Relaxed crystal structures

KCaHF2 (Pnma), relaxed in r2SCAN:
{"group": "Pnma", "cell": {"a": 6.213, "b": 8.816, "c": 6.159}, "sites": [["K", "4c", 0.0288, 0.25, 0.4796], ["Ca", "4a", 0, 0, 0], ["H", "4c", 0.4826, 0.25, 0.5761], ["F", "8d", 0.2185, 0.5431, 0.7179]]}

NaBaH3 (Pnma), relaxed in HSE06:
{"group": "Pnma", "cell": {"a": 6.368, "b": 8.646, "c": 6.047}, "sites": [["Ba", "4c", 0.0574, 0.25, 0.4873], ["Na", "4a", 0, 0, 0], ["H", "4c", 0.4655, 0.25, 0.5796], ["H", "8d", 0.2034, 0.5455, 0.7043]]}

NaRaH3 (Imma), relaxed in r2SCAN:
{"group": "Imma", "cell": {"a": 6.126, "b": 8.696, "c": 6.188}, "sites": [["Na", "4a", 0, 0, 0], ["Ra", "4e", 0, 0.25, 0.4992], ["H", "4e", 0, 0.25, 0.9612], ["H", "8g", 0.25, 0.0204, 0.25]]}

LiYbH3 (Pnma), relaxed in r2SCAN:
{"group": "Pnma", "cell": {"a": 5.58, "b": 7.212, "c": 4.952}, "sites": [["Yb", "4c", 0.0818, 0.25, 0.4785], ["Li", "4a", 0, 0, 0], ["H", "4c", 0.4678, 0.25, 0.5784], ["H", "8d", 0.1903, 0.5468, 0.6904]]}

NaBaH2F (Pnma), relaxed in r2SCAN:
{"group": "Pnma", "cell": {"a": 6.467, "b": 8.615, "c": 6.049}, "sites": [["Ba", "4c", 0.0718, 0.25, 0.4939], ["Na", "4a", 0, 0, 0], ["F", "4c", 0.4619, 0.25, 0.5958], ["H", "8d", 0.1981, 0.5494, 0.6964]]}

LaMnO3 (Pnma), relaxed in HSE06:
{"group": "Pnma", "cell": {"a": 5.875, "b": 7.596, "c": 5.523}, "sites": [["La", "4c", 0.062, 0.25, 0.4895], ["Mn", "4a", 0, 0, 0], ["O", "4c", 0.4828, 0.25, 0.5794], ["O", "8d", 0.1834, 0.5408, 0.7229]]}

KAgF3 (Pnma), relaxed in HSE06:
{"group": "Pnma", "cell": {"a": 6.606, "b": 8.291, "c": 6.147}, "sites": [["K", "4c", 0.0631, 0.25, 0.4899], ["Ag", "4a", 0, 0, 0], ["F", "4c", 0.474, 0.25, 0.5791], ["F", "8d", 0.171, 0.538, 0.7264]]}

KCrF3 (Pnma), relaxed in r2SCAN:
{"group": "Pnma", "cell": {"a": 6.02, "b": 7.896, "c": 6.104}, "sites": [["K", "4c", -0.0057, 0.25, 0.5011], ["Cr", "4a", 0, 0, 0], ["F", "4c", 0.5041, 0.25, 0.5499], ["F", "8d", 0.2355, 0.5247, 0.7796]]}

KCrF3 (Pnma), relaxed in HSE06:
{"group": "Pnma", "cell": {"a": 6.107, "b": 7.94, "c": 6.18}, "sites": [["K", "4c", 0.9836, 0.25, 0.4996], ["Cr", "4a", 0, 0, 0], ["F", "4c", 0.511, 0.25, 0.5495], ["F", "8d", 0.2456, 0.5264, 0.7975]]}
